Relaxed surfaces of SnSi9 (Cc)

Miller indices refer to the conventional cell with roughly a = 6.8 Å, b = 19.6 Å, c = 7.8 Å, beta = 125.3°. A slab's termination, or an adsorbate's site, needn't be the most stable one. Unless it was free, the lattice is the bulk crystal's, which may come from another functional.

A (110) slab (72 Si and 8 Sn atoms), relaxed in r2SCAN with the first 28 atoms held:
80
Lattice="7.8519 0 0 -3.9254 20.3936 0 0 0 24.9758" pbc="T T F"
Si -0.126 5.671 11.079
Si 4.054 5.718 11.097
Si -2.089 15.868 11.079
Si 2.091 15.915 11.097
Si 1.965 1.486 11.428
Si 5.885 1.545 11.443
Si 0.002 11.683 11.428
Si 3.922 11.742 11.443
Si 0.128 9.442 12.149
Si -1.835 19.639 12.149
Si 3.8 9.491 12.159
Si 1.837 19.688 12.159
Si 5.89 5.224 12.476
Sn 1.963 5.292 12.5
Si 3.927 15.42 12.476
Sn 0 15.489 12.5
Si 1.954 2.858 13.336
Si 5.894 2.999 13.314
Si -0.009 13.055 13.336
Si 3.932 13.196 13.314
Si 1.964 9.141 13.583
Sn 5.889 9.07 13.567
Si 0.002 19.338 13.583
Sn 3.926 19.267 13.567
Si 5.891 6.628 14.375
Si 3.928 16.825 14.375
Si 1.965 6.95 14.466
Si 0.002 17.147 14.466
Sn 3.36 17.089 6.968
Sn 3.426 0.57 7.896
Sn 1.403 10.334 7.925
Si 0.067 14.564 7.889
Si 0.839 16.715 7.892
Si 5.876 5.439 7.951
Si 3.908 15.042 8.479
Si 1.985 5.415 8.731
Si -1.126 10.019 8.828
Si 0.921 0.379 8.86
Si 1.949 7.8 9.026
Si 5.836 7.869 9.015
Si -0.046 18.54 8.999
Si -0.099 4.381 9.128
Si 3.936 18.626 9.115
Si 4.052 4.36 9.21
Si 1.922 14.208 9.33
Si -1.88 14.261 9.271
Si -0.026 2.103 10.098
Si 3.912 2.06 10.092
Si -1.951 11.959 10.097
Si 1.949 11.979 10.115
Si -1.948 18.083 10.333
Si 1.947 18.196 10.34
Si 0.006 7.898 10.378
Si 3.89 7.93 10.38
Si 3.941 2.578 14.574
Si -0.021 2.706 14.575
Si 1.933 12.849 14.697
Si -1.943 12.983 14.672
Si 3.95 0.401 15.423
Si -0.077 0.575 15.442
Si 1.958 10.57 15.471
Si -1.866 10.841 15.612
Si 0.025 6.264 15.744
Si 3.932 6.305 15.733
Si 1.978 16.712 15.749
Si -1.99 16.931 15.814
Si -1.002 14.77 15.934
Si 4.05 9.814 16.296
Si 1.24 14.506 16.314
Si 3.907 3.974 16.477
Si -0.081 3.983 16.578
Si 1.915 0.407 16.666
Si 5.87 0.362 16.839
Si 0.017 10.16 16.82
Si -0.908 8.082 16.864
Si 2.927 18.621 16.939
Si 1.923 2.871 16.999
Si 4.653 7.895 17.347
Si -2.672 18.562 17.515
Sn 5.808 2.911 18.111

A (010) slab (72 Si and 8 Sn atoms), relaxed in r2SCAN:
80
Lattice="7.8519 0 0 0.001 11.0899 0 0 0 33.9501" pbc="T T F"
Si 2.099 3.316 7.584
Si 1.825 8.849 7.618
Si 4.039 9.132 8.23
Si 7.748 3.591 8.252
Sn 3.4 5.31 8.987
Si 5.367 7.106 9.01
Sn 0.534 10.86 8.994
Si 4.354 0.208 9.092
Si 2.396 1.553 9.125
Si 6.41 1.56 9.057
Si 7.428 5.759 9.088
Si 1.542 7.096 9.172
Si 2.017 2.741 11.127
Si 6.005 2.732 11.111
Si 0.028 4.185 11.056
Si 5.775 8.278 11.055
Si 3.917 9.737 11.059
Si 3.965 4.029 11.21
Si 1.913 8.297 11.175
Si 7.799 9.578 11.209
Si 1.911 1.286 12.939
Si 5.898 6.839 12.904
Si 3.893 0.012 13.012
Si 5.881 1.353 13.032
Si 0.03 5.559 13.006
Si 3.966 5.509 13.054
Si 2.01 6.898 13.056
Si 7.814 11.048 13.059
Si 5.89 2.767 14.939
Sn 1.952 2.757 15.033
Si 4.051 4.218 15.031
Si 7.727 4.235 14.975
Si 1.98 8.306 14.954
Sn 5.896 8.303 15.019
Si 0.134 9.761 15.034
Si 3.807 9.775 14.981
Si 5.895 1.314 16.804
Si 1.97 6.86 16.807
Si 0.005 5.536 16.952
Si 3.931 5.537 16.997
Si 0.006 11.081 16.998
Si 3.932 11.082 16.953
Si 1.969 1.315 17.143
Si 5.896 6.859 17.146
Sn 5.896 2.758 18.931
Si 0.133 4.216 18.916
Sn 1.953 8.302 18.917
Si 4.051 9.762 18.919
Si 1.98 2.761 18.996
Si 3.807 4.23 18.969
Si 5.89 8.312 19.011
Si 7.728 9.78 18.975
Si 0.029 0.015 20.944
Si 2.009 1.353 20.894
Si 7.814 5.503 20.891
Si 3.893 5.557 20.939
Si 5.882 6.898 20.918
Si 3.967 11.054 20.896
Si 5.897 1.294 21.046
Si 1.911 6.831 21.011
Si 7.798 4.033 22.741
Si 3.965 9.574 22.74
Si 1.912 2.752 22.775
Si 2.017 8.285 22.824
Si 6.005 8.277 22.839
Si 5.775 2.733 22.895
Si 3.916 4.192 22.891
Si 0.028 9.73 22.894
Si 1.541 1.551 24.778
Si 2.397 7.098 24.825
Si 7.427 0.214 24.862
Si 5.366 1.561 24.94
Si 4.355 5.753 24.858
Si 6.41 7.105 24.893
Sn 0.533 5.315 24.956
Sn 3.4 10.854 24.963
Si 4.039 3.587 25.72
Si 7.748 9.136 25.698
Si 1.824 3.304 26.332
Si 2.099 8.861 26.366

A (110) slab (36 Si and 4 Sn atoms), relaxed in r2SCAN with the first 16 atoms held:
40
Lattice="7.8519 0 0 -1.9627 10.1968 0 0 0 24.1383" pbc="T T F"
Si 3.8 7.178 10.242
Si 0.129 7.225 10.259
Si 5.891 2.994 10.59
Si 1.959 3.052 10.605
Si 1.837 0.802 11.321
Si 6.017 0.753 11.311
Si 1.965 6.731 11.638
Sn 5.889 6.8 11.662
Si 5.88 4.365 12.498
Si 1.969 4.507 12.476
Sn 3.926 0.381 12.729
Si 0.002 0.452 12.745
Si 1.966 8.136 13.537
Si 5.892 8.458 13.628
Si -0.004 4.127 13.79
Si 3.928 4.185 13.808
Sn 7.287 1.661 7.12
Si 1.955 6.874 7.19
Si 5.891 6.879 7.897
Si 4.768 1.427 8.006
Si 5.866 9.292 8.189
Si 1.931 9.454 8.187
Si 3.836 5.775 8.323
Si 0.095 5.795 8.382
Si -0.013 3.441 9.222
Si 3.937 3.381 9.225
Si -0.033 9.438 9.526
Si 3.923 9.398 9.536
Si 0.031 1.918 14.598
Si 3.833 2.049 14.633
Si 0.022 7.909 14.933
Si 3.906 7.991 14.968
Si 0.012 5.541 15.706
Si 3.88 5.608 15.738
Si 5.835 1.882 15.823
Si 1.946 1.807 16.018
Si 5.853 4.451 16.18
Si 0.885 9.808 16.172
Si 3.144 9.801 16.419
Sn 1.946 4.431 17.273

A (001) slab (36 Si and 4 Sn atoms), relaxed in r2SCAN with the first 20 atoms held:
40
Lattice="6.7938 0 0 -3.3969 9.8127 0 0 0 24.7539" pbc="T T F"
Si 3.393 0.022 10.344
Sn 0.002 1.963 10.35
Si 0.005 5.917 10.35
Si 3.396 7.777 10.346
Si 3.398 3.956 10.354
Si 1.142 7.878 11
Si 4.389 1.985 11.205
Si 1.193 4.078 11.204
Si 4.55 5.864 11.158
Si -2.218 9.645 11.18
Si -2.272 9.79 13.549
Si 4.524 2.035 13.55
Si 1.134 3.895 13.554
Si 4.526 5.856 13.558
Sn 1.13 7.85 13.554
Si 2.27 1.935 14.204
Si 5.704 0.167 14.385
Si -1.116 3.948 14.362
Si 2.322 5.734 14.409
Si -1.277 7.828 14.41
Sn -0.963 7.831 6.569
Si 2.531 1.934 6.803
Si 0.311 1.843 7.588
Si 2.407 5.804 7.744
Si 2.35 9.796 7.748
Si -0.957 3.739 7.784
Si 3.434 0.088 7.971
Si 3.484 3.751 7.98
Si 0.094 5.802 7.992
Si 3.554 7.813 7.961
Si 2.946 0.718 16.544
Si -1.452 4.512 16.635
Si 2.973 4.912 16.585
Si 5.336 0.724 16.662
Si -1.649 8.461 16.693
Sn 1.595 2.757 17.156
Si -0.409 6.562 17.259
Si 1.849 6.797 17.273
Si 3.001 8.699 17.696
Si -0.837 2.635 17.968

A (041) slab (54 Si and 6 Sn atoms), relaxed in r2SCAN with the first 20 atoms held:
60
Lattice="6.7938 0 0 -1.1171 16.1421 0 0 0 25.5539" pbc="T T F"
Si 1.145 14.65 11.036
Si 5.517 1.534 11.125
Si 2.274 10.877 11.378
Si 5.69 13.976 11.485
Sn 3.398 7.158 11.791
Si 0.024 10.267 11.912
Si 4.522 3.411 12.16
Si 0.992 6.492 12.329
Si 4.536 15.784 12.51
Si 2.307 2.863 12.819
Si 5.666 12.066 12.938
Si 2.282 15.326 12.988
Si 0.001 8.366 13.377
Si 3.461 11.316 13.358
Si 1.127 4.661 13.795
Si 4.59 7.765 13.991
Si 2.253 0.894 14.143
Si 5.667 4.08 14.113
Si 0.039 0.115 14.501
Sn 2.27 13.281 14.518
Sn 1.611 11.587 7.54
Si 0.887 0.58 7.558
Si 4.528 2.957 7.563
Si -0.012 2.787 7.873
Si 3.966 7.32 8.156
Si 2.022 8.786 8.173
Si 4.804 15.635 8.471
Si 3.559 4.936 8.57
Si -0.343 7.89 8.766
Si -0.687 11.75 8.788
Si 1.266 4.407 8.977
Si 4.373 1.106 9.06
Si 4.591 13.471 9.437
Si 2.234 0.31 9.478
Si 5.606 9.763 9.915
Si 2.296 12.781 9.951
Si -0.027 6.004 10.199
Si 3.325 9.144 10.183
Sn 1.128 2.312 10.634
Si 4.598 5.195 10.647
Si 3.373 9.547 14.922
Si -0.156 12.501 15.016
Si 4.679 5.825 15.282
Si 1.141 8.895 15.405
Si 2.407 5.277 15.719
Sn 5.611 2.113 15.812
Si -0.998 14.426 16.05
Si 3.105 1.401 16.299
Si -0.175 10.6 16.475
Si 3.623 13.934 16.703
Si 1.746 3.318 16.817
Si 1.386 7.043 16.873
Si 4.389 9.937 17.008
Si 1.873 15.354 17.177
Si 5.995 6.011 17.28
Si 3.255 11.883 17.733
Si 6.508 3.654 17.794
Si 1.029 12.092 17.804
Si 0.135 14.265 18.147
Sn 3.836 7.6 18.379

A (13-1) slab (54 Si and 6 Sn atoms), relaxed in r2SCAN with the first 22 atoms held:
60
Lattice="6.7944 0 0 3.3852 13.736 0 0 0 27.8376" pbc="T T F"
Sn 5.643 2.799 11.542
Si 7.764 8.427 11.718
Si 4.506 11.51 11.976
Si 3.238 3.42 12.137
Si 6.764 6.425 12.471
Si 9.044 12.078 12.568
Si 2.247 1.421 12.897
Si 4.549 6.908 13.171
Si 7.895 10.138 13.321
Si 6.845 1.875 13.623
Si 5.638 10.558 13.822
Si 3.37 4.988 13.881
Si 7.907 5.48 14.311
Si 9.029 13.713 14.312
Si 4.496 8.699 14.729
Si 3.448 0.693 14.781
Si 6.775 3.615 15.224
Si 9.074 9.389 15.226
Sn 5.631 12.329 15.662
Si 4.519 4.195 15.804
Sn 7.899 7.283 16.12
Si 3.226 12.911 16.295
Si 6.409 3.499 7.379
Si 2.482 7.822 7.73
Si 4.539 2.399 8.275
Si 2.944 10.256 8.268
Si 4.901 11.71 8.344
Si 7.126 7.463 8.359
Si 1.95 2.486 8.464
Si 5.843 5.479 8.597
Si 7.509 11.179 8.876
Si 3.529 6.087 9.043
Si 1.103 0.305 9.252
Si 5.604 0.865 9.692
Si 6.646 9.22 9.799
Si 2.265 4.24 10.101
Si 4.465 10.028 10.196
Si 7.827 12.785 10.626
Si 6.861 4.922 10.657
Sn 3.369 7.772 11.045
Si 5.624 13.46 11.25
Si 3.406 2.247 16.559
Si 5.487 7.953 16.697
Si 8.975 10.911 17.041
Si 1.157 2.814 17.132
Si 4.694 5.883 17.437
Si 6.739 11.326 17.782
Si 6.764 0.929 17.958
Si 2.486 6.234 18.113
Si 4.475 1.47 18.529
Si 5.49 9.386 18.571
Si 1.381 4.361 18.909
Si 3.19 10.033 18.995
Si 8.6 8.108 19.251
Si 6.927 13.133 19.348
Si 6.014 5.424 19.367
Si 4.504 13.263 19.499
Si 6.493 7.756 20.048
Sn 3.907 3.615 20.204
Sn 9.305 12.001 20.745

A (11-1) slab (36 Si and 4 Sn atoms), relaxed in r2SCAN with the first 16 atoms held:
40
Lattice="6.7944 0 0 1.1284 10.3225 0 0 0 25.992" pbc="T T F"
Si 1.121 7.738 10.789
Si 2.262 9.807 10.976
Si 4.51 5.913 11.386
Si 5.659 7.985 11.57
Si 1.11 3.999 12.009
Si 2.253 6.067 12.02
Sn 4.514 2.113 12.628
Si 5.689 4.396 12.76
Si 1.119 0.276 13.231
Si 2.11 2.406 13.437
Si 5.644 8.677 13.859
Si 5.716 0.362 14.083
Sn 2.245 6.839 14.456
Si 3.448 9.11 14.597
Si 5.636 4.951 15.069
Si 6.635 7.079 15.281
Si 0.733 0.039 7.418
Sn 6.813 4.581 7.776
Si 6.854 8.938 7.81
Si 4.299 8.976 7.944
Si 3.356 6.903 8.374
Si 1.027 6.927 8.522
Si 4.576 5.064 9.147
Si 0.133 1.025 9.517
Si 3.395 3.073 9.46
Si 1.097 3.172 9.778
Si 4.628 1.245 10.128
Si 4.502 9.566 10.236
Si 2.251 2.973 15.753
Si 3.413 5.023 15.837
Si 5.552 1.325 16.273
Si 6.781 3.366 16.406
Si 3.536 9.883 16.852
Si 1.207 9.941 17.166
Si 3.435 1.628 17.331
Si 6.942 7.909 17.539
Si 4.603 7.923 17.613
Si 3.652 5.83 18.057
Si 1.209 5.919 18.283
Sn 5.986 4.232 18.883

A (021) slab (72 Si and 8 Sn atoms), relaxed in r2SCAN with the first 28 atoms held:
80
Lattice="11.7753 0 0 -1.3153 13.5237 0 0 0 25.0112" pbc="T T F"
Si 4.271 4.977 10.904
Si 3.614 11.739 10.904
Si 8.847 5.394 11.049
Si 8.189 12.156 11.049
Si 10.763 6.738 11.419
Si 10.105 13.5 11.419
Si 4.102 0.36 11.5
Si 3.444 7.122 11.5
Sn 6.215 1.748 11.969
Sn 5.557 8.51 11.969
Si 10.642 2.116 12.064
Si 9.985 8.877 12.064
Sn 0.98 3.518 12.506
Sn 0.322 10.28 12.506
Si 5.534 4.1 12.698
Si 4.877 10.862 12.698
Si 7.544 5.291 13.063
Si 6.887 12.053 13.063
Si 0.263 5.867 13.21
Si -0.395 12.628 13.21
Si 2.928 0.3 13.562
Si 2.271 7.062 13.562
Si 7.628 0.689 13.842
Si 6.97 7.45 13.842
Si 9.51 2.065 14.132
Si 8.853 8.827 14.132
Si 2.417 2.475 14.366
Si 1.759 9.237 14.366
Sn 2.926 12.457 7.131
Si 9.168 6.225 7.509
Si 8.647 12.578 7.571
Si 6.136 3.07 8.055
Si 4.105 7.433 8.066
Si 10.321 8.115 8.204
Si 11.06 0.953 8.275
Si 4.678 1.284 8.302
Si 10.603 3.38 8.284
Si 10.247 10.586 8.377
Si 5.256 9.308 8.747
Si 0.654 11.593 8.686
Si 5.48 5.382 8.929
Si 4.852 11.679 8.891
Si 0.594 4.598 9.168
Si 6.892 13.002 9.183
Si 7.605 6.394 9.305
Si 0.286 6.959 9.41
Si 1.076 0.107 9.498
Si 7.499 1.829 9.656
Si 2.396 8.09 9.657
Si 2.908 1.499 9.79
Si 7.144 8.625 9.839
Si 9.398 3.167 10.33
Si 2.401 3.71 10.312
Si 8.946 10.029 10.334
Si 1.784 10.341 10.345
Si 4.269 3.947 14.712
Si 8.844 4.228 14.693
Si 8.287 11.026 14.736
Si 3.661 10.657 14.775
Si 10.761 5.507 15.149
Si 10.122 12.42 15.237
Si 3.596 6.136 15.336
Si 2.816 12.837 15.311
Si 5.844 0.902 15.649
Si 5.648 7.434 15.796
Si 10.838 1.171 15.874
Si 9.889 7.579 15.852
Si 6.496 11.181 16.16
Si 1.139 2.232 16.311
Si 0.295 8.879 16.341
Si 5.457 3.035 16.495
Si 0.775 4.638 16.479
Si 0.057 11.316 16.517
Si 6.379 13.492 16.515
Si 7.682 6.383 16.602
Si 4.888 9.613 16.586
Si 7.646 3.987 16.717
Sn 1.964 6.776 17.464
Sn 1.337 13.48 17.507
Sn 9.133 1.749 17.881

A (20-1) slab (72 Si and 8 Sn atoms), relaxed in r2SCAN with the first 30 atoms held:
80
Lattice="11.7753 0 0 -4.5791 10.8485 0 0 0 27.7053" pbc="T T F"
Si -2.884 9.813 12.006
Si 10.078 0.941 12.118
Si 7.018 3.202 12.204
Si 3.468 5.531 12.186
Si 0.308 7.606 12.157
Si 4.883 7.402 12.548
Si 3 0.841 12.551
Sn -0.33 3.053 12.554
Si 8.15 5.239 12.558
Si 1.61 9.584 12.554
Si 3.62 9.048 13.678
Si 4.925 0.281 13.829
Si 6.76 6.691 13.79
Si 1.783 2.386 13.858
Si -1.743 4.75 13.877
Si 9.42 0.131 14.223
Si 6.24 2.25 14.226
Si 2.957 4.417 14.22
Si -0.306 6.586 14.23
Sn -3.601 8.772 14.226
Si 4.964 3.893 15.351
Si 8.156 1.686 15.501
Si 1.572 5.87 15.463
Si -1.488 8.13 15.549
Si 6.737 10.459 15.531
Si 0.956 1.482 15.892
Si 9.458 3.664 15.898
Si 6.27 5.769 15.895
Sn 2.94 7.982 15.898
Si -0.356 10.168 15.902
Si 5.046 1.658 7.298
Sn -3.519 8.986 7.422
Si 3.202 3.038 7.711
Si 3.602 5.256 7.692
Si 6.554 3.139 8.206
Si 9.621 0.675 8.443
Si -0.15 6.885 8.422
Si 5.768 5.263 8.513
Si 2.195 6.872 8.635
Si 0.13 0.349 8.786
Si 8.826 2.847 8.752
Si -1.134 8.984 8.773
Si 4.726 0.178 9.144
Si 1.497 2.298 9.145
Si 7.131 7.095 9.15
Sn 3.657 9.155 9.071
Si -1.47 4.927 9.187
Si 0.41 4.081 10.306
Si 3.45 1.719 10.413
Si 8.851 6.238 10.531
Si 5.679 8.318 10.527
Si 2.091 10.655 10.479
Sn 4.95 3.857 10.762
Si 1.601 6.078 10.838
Si 8.197 1.641 10.851
Si -1.626 8.167 10.931
Si 6.862 10.308 10.929
Si 8.258 5.279 17.046
Si 5.047 7.303 17.129
Si -0.339 3.143 17.164
Si 2.734 0.671 17.27
Si 1.496 9.74 17.252
Si 6.205 9.278 17.481
Si 7.606 0.675 17.63
Si 1.185 4.987 17.566
Si -2.159 7.161 17.557
Sn 4.187 2.902 17.724
Si 6.637 2.576 18.603
Si -0.253 6.38 18.784
Si 8.049 8.485 18.753
Si 4.676 10.385 18.897
Si 1.465 8.158 18.984
Si 8.01 4.397 19.24
Si 2.901 4.588 19.234
Si 4.435 6.508 19.256
Sn -0.558 1.411 19.414
Si -1.279 4.058 19.446
Si -2.806 10.701 19.389
Si 6.841 6.488 19.615
Si 3.489 8.541 20.057

A (13-2) slab (72 Si and 8 Sn atoms), relaxed in r2SCAN with the first 30 atoms held:
80
Lattice="11.0899 0 0 -2.773 11.4441 0 0 0 27.6655" pbc="T T F"
Si 5.548 5.02 11.417
Si 0.005 5.075 11.443
Si 4.215 9.282 11.678
Si -1.33 9.569 11.85
Si 2.777 2.331 12.086
Si 8.321 2.38 12.122
Si 1.308 6.821 12.344
Si 6.849 6.647 12.536
Sn 2.774 11.107 12.776
Si 8.315 11.17 12.812
Si 4.24 3.902 13.041
Si 9.726 4.021 13.096
Si 5.539 8.396 13.437
Si -0.006 8.434 13.46
Si 1.408 1.368 13.793
Si 7.013 1.472 13.873
Sn 2.774 5.721 14.122
Si 8.315 5.659 14.084
Si 6.853 10.139 14.335
Si 1.304 10.051 14.579
Si 0.004 3 14.783
Si 5.55 3.055 14.809
Si -1.33 7.262 15.044
Si 4.215 7.549 15.216
Si 8.323 0.311 15.452
Si 2.776 0.36 15.489
Si 6.853 4.801 15.71
Si 1.304 4.627 15.902
Sn 8.319 9.087 16.142
Si 2.77 9.15 16.179
Sn 3.341 9.454 7.064
Si 8.797 2.046 7.471
Si 8.818 9.111 7.672
Si 4.696 3.276 7.838
Si 6.125 5.133 7.931
Si 5.198 7.305 8.029
Si 7.237 0.254 8.414
Si 8.179 4.171 8.619
Si -0.607 7.716 8.585
Si -1.595 11.026 8.643
Si 6.832 8.757 8.946
Si 1.435 8.832 9.032
Si 3.125 4.233 9.136
Sn -0.245 1.695 9.154
Si 5.639 1.718 9.39
Si -1.365 5.755 9.595
Si 4.118 6.184 9.848
Si 5.579 10.444 10.094
Si 0.106 10.485 10.112
Si 1.382 3.379 10.447
Si 6.923 3.371 10.468
Sn 8.324 7.715 10.742
Si 2.678 7.779 10.738
Si 4.134 0.802 10.947
Si 9.648 0.619 11.206
Si 9.806 1.843 16.449
Si 4.168 2.016 16.398
Si 0.03 6.435 16.799
Si 5.489 6.364 16.77
Si -1.292 10.861 17.183
Si 4.104 10.895 17.215
Si 2.838 3.644 17.459
Sn 8.34 3.675 17.516
Si 6.842 7.86 17.897
Si 1.39 8.103 17.861
Si 0.085 0.97 18.185
Si 5.308 1.12 18.283
Si 4.376 5.199 18.478
Si 5.913 9.916 18.479
Si -1.185 5.432 18.574
Si 0.005 9.855 18.874
Si 6.295 3.214 19.023
Si 1.75 2.353 19.157
Si 0.928 4.576 19.44
Si 8.179 6.821 19.592
Si -2.113 9.089 19.675
Si 7.472 10.906 19.796
Si 3.564 0.548 19.905
Sn 2.534 6.645 19.867
Si 6.054 5.118 20.347

A (150) slab (72 Si and 8 Sn atoms), relaxed in r2SCAN with the first 40 atoms held:
80
Lattice="7.8519 0 0 -1.9617 16.9839 0 0 0 24.8539" pbc="T T F"
Si 0.003 10.065 10.344
Si -0.009 3.259 10.37
Si 3.932 3.382 10.441
Si 2.091 6.89 10.425
Si 5.763 6.865 10.382
Si 2.092 13.652 10.38
Si 5.763 13.684 10.418
Si 1.968 0.013 10.479
Si 5.88 0.039 10.62
Si 3.929 10.258 10.617
Si 1.959 2.262 11.225
Si 3.927 5.639 11.188
Sn 0 5.678 11.249
Si 5.891 9.068 11.227
Sn 0.001 12.472 11.25
Si 1.966 15.849 11.227
Si 5.891 2.296 11.276
Si 1.965 9.094 11.263
Si 3.928 12.517 11.307
Si 5.886 15.885 11.276
Si 3.928 5.539 13.547
Si 1.836 2.339 13.586
Si 6.017 2.365 13.629
Si 6.017 9.126 13.584
Si 1.837 9.158 13.622
Si 1.955 15.717 13.573
Si 5.895 15.841 13.645
Si 3.932 12.471 13.683
Si 0.002 5.732 13.82
Si -0.009 12.497 13.824
Si 0.001 1.113 14.391
Si 1.964 4.542 14.431
Si 5.891 11.323 14.431
Si 3.922 14.72 14.429
Sn 3.926 1.152 14.453
Si 5.89 4.568 14.467
Sn 3.926 7.946 14.453
Si 0.002 7.991 14.51
Si 1.959 11.359 14.48
Si 0.003 14.754 14.479
Si 0.202 1.231 6.772
Si 3.928 7.779 6.766
Si 1.832 11.503 6.885
Si 3.918 14.562 6.894
Si 5.97 4.564 7.707
Si 3.904 1.181 7.79
Si 1.911 4.618 7.83
Si 0 7.987 7.815
Si 5.962 11.389 7.802
Sn 3.767 10.123 7.922
Si 0.133 10.298 7.944
Si 0.057 14.798 7.892
Sn 4.156 16.926 7.942
Si 0.034 3.256 7.994
Si 3.929 3.483 8.032
Si 2.094 6.924 8.04
Si 5.77 6.88 8.011
Si 2.058 13.574 8.012
Si 5.823 13.703 8.029
Si 1.855 0.143 8.076
Si 0.102 1.247 16.768
Si 2.02 4.587 16.792
Si 6.08 11.336 16.839
Si 4.057 14.74 16.811
Si 6.069 4.692 16.869
Si 0.08 8.071 16.87
Si 1.963 11.305 16.87
Si 0.055 14.745 16.856
Si 2.113 6.907 17.036
Si 2.086 0.063 17.083
Si 4.075 3.594 17.142
Si 4.053 10.271 17.148
Si 2.062 13.633 17.091
Si 6 0.044 17.166
Si 4.051 1.28 17.151
Si 4.148 7.97 17.155
Si 6.103 6.854 17.775
Si 0.075 10.225 17.823
Sn 0.104 3.451 18.26
Sn 5.959 13.597 18.266

A (130) slab (54 Si and 6 Sn atoms), relaxed in r2SCAN with the first 20 atoms held:
60
Lattice="7.8519 0 0 1.9637 12.8634 0 0 0 26.382" pbc="T T F"
Si 3.917 10.911 11.37
Si 7.858 11.049 11.408
Sn 1.963 0.609 11.619
Si 5.89 0.557 11.569
Si 5.895 7.794 12.284
Si 1.954 7.855 12.414
Si 5.885 10.158 12.447
Si 1.965 10.204 12.487
Si 7.98 4.53 13.021
Si 3.8 4.571 13.05
Si 3.922 6.916 13.333
Si 7.854 6.869 13.295
Si 5.891 1.047 13.879
Si 1.965 1.302 14.096
Sn 5.889 3.604 14.157
Si 1.964 3.662 14.201
Si 5.763 10.821 14.713
Si 2.091 10.856 14.749
Si 3.927 0.302 14.983
Si 7.853 0.336 15.012
Sn 5.221 4.479 7.171
Si 2.474 4.203 7.316
Si 5.929 2.045 7.747
Si 2.053 2.05 7.843
Si 2.05 11.354 7.826
Si 4.007 0.829 8.267
Si 7.889 0.842 8.276
Si 4.161 8.069 8.422
Si 5.891 11.42 8.691
Si 3.862 10.351 9.04
Si 8.012 10.551 9.043
Si 7.815 8.273 9.397
Si 1.994 4.553 9.616
Si 5.874 4.923 9.755
Sn 2.191 7.153 9.84
Si 5.787 7.297 9.959
Si 7.713 1.582 10.528
Si 4.068 1.602 10.55
Si 7.819 3.93 10.712
Si 3.964 3.954 10.787
Si 7.906 7.341 15.594
Si 4.005 7.482 15.667
Si 3.935 9.855 15.804
Sn 7.833 9.937 15.922
Si 1.999 4.198 16.504
Si 6.105 4.282 16.743
Si 2.053 6.541 16.658
Si 5.984 6.625 16.754
Si 4.097 3.208 16.941
Si 3.984 0.898 17.265
Si 0.205 1.056 17.315
Si 8.014 3.358 17.742
Si 6.064 0.085 17.878
Si 4.026 10.462 18.078
Si 8.981 7.705 18.447
Si 8.084 10.747 18.545
Si 6.135 9.504 18.552
Si 6.699 7.33 18.907
Sn 2.073 0.114 18.955
Si 2.138 9.573 19.227

A (15-1) slab (72 Si and 8 Sn atoms), relaxed in r2SCAN with the first 30 atoms held:
80
Lattice="6.7944 0 0 -1.1524 18.7864 0 0 0 27.6196" pbc="T T F"
Si 3.382 4.134 11.691
Si 2.251 0.326 11.771
Si 4.516 7.842 11.781
Si 5.647 11.594 11.779
Sn -0.023 15.369 11.754
Si 1.125 4.663 12.074
Si 2.319 8.651 12.061
Si 3.39 12.297 12.2
Si 4.366 16.117 12.179
Si 0.035 0.964 12.332
Si -0.018 3.081 13.406
Sn 1.117 6.83 13.427
Si 2.25 10.601 13.399
Si 3.375 14.363 13.404
Si 4.498 18.062 13.489
Si 4.561 3.871 13.72
Si -0.007 11.296 13.834
Si 2.241 18.644 13.785
Si 5.507 7.548 13.9
Si 1.179 14.98 13.996
Si 5.639 9.599 15.038
Sn 3.386 2.047 15.101
Si 4.508 5.79 15.118
Si -0.022 13.307 15.128
Si 1.109 17.058 15.126
Si 3.382 10.127 15.421
Si 4.576 14.115 15.409
Si 0.981 2.795 15.526
Si 5.647 17.761 15.547
Si 2.292 6.429 15.679
Si 0.679 15.18 7.509
Sn 4.606 9.106 8.016
Si 3.016 0.099 8.059
Si 4.292 4.121 8.247
Si 0.011 17.389 8.181
Si 2.438 2.483 8.363
Si 3.603 6.454 8.381
Si -0.175 3.323 8.552
Si 4.273 18.03 8.565
Si 5.647 14.258 8.664
Si 3.133 14.454 8.825
Si 2.639 10.371 9.217
Si 1.467 6.746 9.266
Sn 5.704 1.368 10.035
Si 0.001 5.117 10.058
Si 1.057 8.903 10.056
Si 2.306 12.577 10.068
Si 3.345 16.455 10.077
Si 1.124 17.261 10.325
Si -0.027 13.109 10.378
Si 4.542 5.823 10.507
Si 5.603 9.517 10.544
Si 3.258 2.09 10.571
Si 0.005 1.015 16.747
Si 4.444 16.094 16.738
Si 2.317 8.519 16.775
Sn 3.352 12.319 16.81
Si 1.118 4.712 16.857
Si 5.681 5.408 17.124
Si 0.082 9.311 17.099
Si 0.941 13.119 17.232
Si 2.192 16.796 17.23
Si 4.581 1.633 17.33
Si 0.153 11.288 18.43
Si 4.853 3.68 18.473
Si 0.907 15.161 18.455
Si 2.314 18.769 18.579
Sn 5.919 7.468 18.692
Si 1.083 0.79 18.851
Si 5.453 15.881 18.862
Si 3.259 8.213 18.966
Si 4.786 11.858 19.018
Si 0.562 3.098 19.15
Si 2.31 4.648 19.052
Si 3.062 10.472 19.577
Si 4.263 14.013 19.613
Si 1.647 6.763 20.037
Si 2.067 13.846 20.022
Sn 4.698 18.153 20.192
Si 1.316 11.63 20.472
